Relaxed surfaces of MoVC2 (R-3m)

Miller indices refer to the conventional cell with roughly a = 3.0 Å, c = 14.7 Å. A slab's termination, or an adsorbate's site, needn't be the most stable one. Unless it was free, the lattice is the bulk crystal's, which may come from another functional.

A (10-14) slab (8 C, 4 Mo and 4 V atoms), relaxed in r2SCAN with the first 8 atoms held:
16
Lattice="3.0066 0 0 0 6.0268 0 0 0 21.0387" pbc="T T F"
C 1.503 4.586 9.418
V 0 0.014 9.455
C 1.503 1.468 9.492
Mo 0 3.027 9.455
C 0 0.059 11.547
V 1.503 1.514 11.584
C 0 2.968 11.62
Mo 1.503 4.527 11.584
C 0 3.087 7.231
C 0 6.012 7.331
Mo 1.503 1.541 7.474
V 1.503 4.534 7.479
V 0 3.019 13.56
Mo 0 6.013 13.564
C 1.503 1.542 13.708
C 1.503 4.467 13.807

A (10-14) slab (8 C, 4 Mo and 4 V atoms), relaxed in r2SCAN with the first 8 atoms held:
16
Lattice="3.0066 0 0 0 6.0268 0 0 0 21.0387" pbc="T T F"
C 0 3.087 5.981
C 0 6.012 6.081
Mo 1.503 1.541 6.224
V 1.503 4.534 6.229
V 0 0.014 8.205
C 1.503 1.468 8.242
Mo 0 3.027 8.205
C 1.503 4.586 8.168
V 1.503 1.496 10.242
C 0 0.085 10.35
C 0 2.988 10.408
Mo 1.503 4.575 10.383
V 0 3.018 12.324
Mo 0 6.017 12.351
C 1.503 1.547 12.481
C 1.503 4.469 12.591

A (10-14) slab with O added as an adsorbate (16 C, 8 Mo, 1 O and 8 V atoms), relaxed in r2SCAN with the first 16 atoms held:
33
Lattice="6.0132 0 0 0 6.0268 0 0 0 21.0387" pbc="T T F"
C 0 3.087 5.981
C 3.007 3.087 5.981
C 0 6.012 6.081
C 3.007 6.012 6.081
Mo 1.503 1.541 6.224
Mo 4.51 1.541 6.224
V 1.503 4.534 6.229
V 4.51 4.534 6.229
V 0 0.014 8.205
V 3.007 0.014 8.205
C 1.503 1.468 8.242
C 4.51 1.468 8.242
Mo 0 3.027 8.205
Mo 3.007 3.027 8.205
C 1.503 4.586 8.168
C 4.51 4.586 8.168
C 0 0.076 10.346
C 3.007 0.063 10.349
V 1.433 1.437 10.252
V 4.58 1.437 10.252
Mo 1.419 4.598 10.294
Mo 4.594 4.598 10.294
C 0 2.965 10.406
C 3.007 2.998 10.421
Mo 3.007 0.04 12.317
V 0 2.993 12.303
V 3.007 3.019 12.269
C 1.501 1.536 12.471
C 4.512 1.536 12.471
C 1.496 4.476 12.506
C 4.517 4.476 12.506
Mo 0 6.007 12.987
O 0 0.006 14.655

A (10-14) slab with O added as an adsorbate (16 C, 8 Mo, 1 O and 8 V atoms), relaxed in r2SCAN with the first 16 atoms held:
33
Lattice="6.0132 0 0 0 6.0268 0 0 0 21.0387" pbc="T T F"
C 0 3.087 5.981
C 3.007 3.087 5.981
C 0 6.012 6.081
C 3.007 6.012 6.081
Mo 1.503 1.541 6.224
Mo 4.51 1.541 6.224
V 1.503 4.534 6.229
V 4.51 4.534 6.229
V 0 0.014 8.205
V 3.007 0.014 8.205
C 1.503 1.468 8.242
C 4.51 1.468 8.242
Mo 0 3.027 8.205
Mo 3.007 3.027 8.205
C 1.503 4.586 8.168
C 4.51 4.586 8.168
V 1.443 1.593 10.242
V 4.571 1.593 10.242
Mo 1.408 4.46 10.301
Mo 4.605 4.46 10.301
C 0 0.063 10.354
C 3.007 0.06 10.375
C 0 2.944 10.411
C 3.007 2.986 10.408
Mo 3.007 0.101 12.295
V 3.007 3.082 12.315
Mo 0 5.951 12.333
C 1.519 1.537 12.489
C 4.495 1.537 12.489
C 1.511 4.486 12.526
C 4.503 4.486 12.526
V 0 2.953 12.974
O 0 2.928 14.544

A (10-14) slab with O added as an adsorbate (16 C, 8 Mo, 1 O and 8 V atoms), relaxed in r2SCAN with the first 16 atoms held:
33
Lattice="6.0132 0 0 0 6.0268 0 0 0 21.0387" pbc="T T F"
C 0 3.087 5.981
C 3.007 3.087 5.981
C 0 6.012 6.081
C 3.007 6.012 6.081
Mo 1.503 1.541 6.224
Mo 4.51 1.541 6.224
V 1.503 4.534 6.229
V 4.51 4.534 6.229
V 0 0.014 8.205
V 3.007 0.014 8.205
C 1.503 1.468 8.242
C 4.51 1.468 8.242
Mo 0 3.027 8.205
Mo 3.007 3.027 8.205
C 1.503 4.586 8.168
C 4.51 4.586 8.168
V 4.537 1.554 10.22
C 3.011 0.041 10.321
C 0.002 0.072 10.314
V 1.474 1.595 10.272
Mo 1.452 4.516 10.325
C 0.004 2.954 10.418
C 3.019 2.991 10.408
Mo 4.584 4.488 10.371
Mo 3.012 0.042 12.288
Mo 5.98 0.024 12.306
V 3.108 2.963 12.347
C 1.505 1.533 12.364
V 5.948 2.939 12.372
C 4.512 1.581 12.497
C 4.501 4.491 12.625
C 1.505 4.684 12.906
O 1.523 3.666 13.694

A (10-14) slab (16 C, 8 Mo and 8 V atoms), relaxed in r2SCAN with the first 16 atoms held:
32
Lattice="6.0132 0 0 0 6.0268 0 0 0 21.0387" pbc="T T F"
C 0 3.087 5.981
C 3.007 3.087 5.981
C 0 6.012 6.081
C 3.007 6.012 6.081
Mo 1.503 1.541 6.224
Mo 4.51 1.541 6.224
V 1.503 4.534 6.229
V 4.51 4.534 6.229
V 0 0.014 8.205
V 3.007 0.014 8.205
C 1.503 1.468 8.242
C 4.51 1.468 8.242
Mo 0 3.027 8.205
Mo 3.007 3.027 8.205
C 1.503 4.586 8.168
C 4.51 4.586 8.168
V 1.489 1.489 10.241
V 4.524 1.489 10.241
C 3.007 0.082 10.35
C 0 0.099 10.351
C 0 2.975 10.41
C 3.007 3.007 10.405
Mo 1.465 4.583 10.384
Mo 4.548 4.583 10.384
Mo 3.007 0.028 12.343
V 0 2.979 12.326
V 3.007 3.06 12.317
Mo 0 5.979 12.364
C 1.501 1.547 12.479
C 4.512 1.547 12.479
C 1.509 4.468 12.592
C 4.504 4.468 12.592

A (10-14) slab (16 C, 8 Mo and 8 V atoms), relaxed in HSE06+D4 with the first 16 atoms held:
32
Lattice="6.0132 0 0 0 6.0268 0 0 0 21.0387" pbc="T T F"
C 0 3.087 5.981
C 3.007 3.087 5.981
C 0 6.012 6.081
C 3.007 6.012 6.081
Mo 1.503 1.541 6.224
Mo 4.51 1.541 6.224
V 1.503 4.534 6.229
V 4.51 4.534 6.229
V 0 0.014 8.205
V 3.007 0.014 8.205
C 1.503 1.468 8.242
C 4.51 1.468 8.242
Mo 0 3.027 8.205
Mo 3.007 3.027 8.205
C 1.503 4.586 8.168
C 4.51 4.586 8.168
V 1.503 1.462 10.19
V 4.51 1.462 10.19
C 0 0.105 10.297
C 3.007 0.105 10.297
Mo 1.503 4.622 10.312
Mo 4.51 4.622 10.312
C 0 3.008 10.364
C 3.007 3.008 10.364
V 0 3.029 12.221
V 3.007 3.029 12.221
Mo 0 6.018 12.265
Mo 3.007 6.018 12.265
C 1.503 1.557 12.371
C 4.51 1.557 12.371
C 1.503 4.472 12.5
C 4.51 4.472 12.5

A (10-14) slab with O added as an adsorbate (16 C, 8 Mo, 1 O and 8 V atoms), relaxed in HSE06+D4 with the first 16 atoms held:
33
Lattice="6.0132 0 0 0 6.0268 0 0 0 21.0387" pbc="T T F"
C 0 3.087 5.981
C 3.007 3.087 5.981
C 0 6.012 6.081
C 3.007 6.012 6.081
Mo 1.503 1.541 6.224
Mo 4.51 1.541 6.224
V 1.503 4.534 6.229
V 4.51 4.534 6.229
V 0 0.014 8.205
V 3.007 0.014 8.205
C 1.503 1.468 8.242
C 4.51 1.468 8.242
Mo 0 3.027 8.205
Mo 3.007 3.027 8.205
C 1.503 4.586 8.168
C 4.51 4.586 8.168
V 1.44 1.592 10.191
V 4.574 1.592 10.191
Mo 1.394 4.456 10.248
Mo 4.619 4.456 10.248
C 0 0.063 10.313
C 3.007 0.06 10.317
C 0 2.933 10.369
C 3.007 2.998 10.378
Mo 3.007 0.117 12.209
V 3.007 3.111 12.234
Mo 0 5.931 12.251
C 1.521 1.541 12.391
C 4.492 1.541 12.391
C 1.512 4.49 12.453
C 4.501 4.49 12.453
V 0 2.952 12.865
O 0 2.912 14.416

A (10-14) slab with O added as an adsorbate (16 C, 8 Mo, 1 O and 8 V atoms), relaxed in HSE06+D4 with the first 16 atoms held:
33
Lattice="6.0132 0 0 0 6.0268 0 0 0 21.0387" pbc="T T F"
C 0 3.087 5.981
C 3.007 3.087 5.981
C 0 6.012 6.081
C 3.007 6.012 6.081
Mo 1.503 1.541 6.224
Mo 4.51 1.541 6.224
V 1.503 4.534 6.229
V 4.51 4.534 6.229
V 0 0.014 8.205
V 3.007 0.014 8.205
C 1.503 1.468 8.242
C 4.51 1.468 8.242
Mo 0 3.027 8.205
Mo 3.007 3.027 8.205
C 1.503 4.586 8.168
C 4.51 4.586 8.168
V 1.43 1.428 10.202
V 4.583 1.428 10.202
Mo 1.412 4.603 10.238
Mo 4.601 4.603 10.238
C 0 0.08 10.306
C 3.007 0.06 10.302
C 0 2.967 10.377
C 3.007 2.997 10.383
Mo 3.007 0.033 12.227
V 0 2.994 12.222
V 3.007 3.018 12.191
C 1.503 1.538 12.376
C 4.51 1.538 12.376
C 1.5 4.471 12.423
C 4.514 4.471 12.423
Mo 0 6.009 12.876
O 0 0.009 14.525
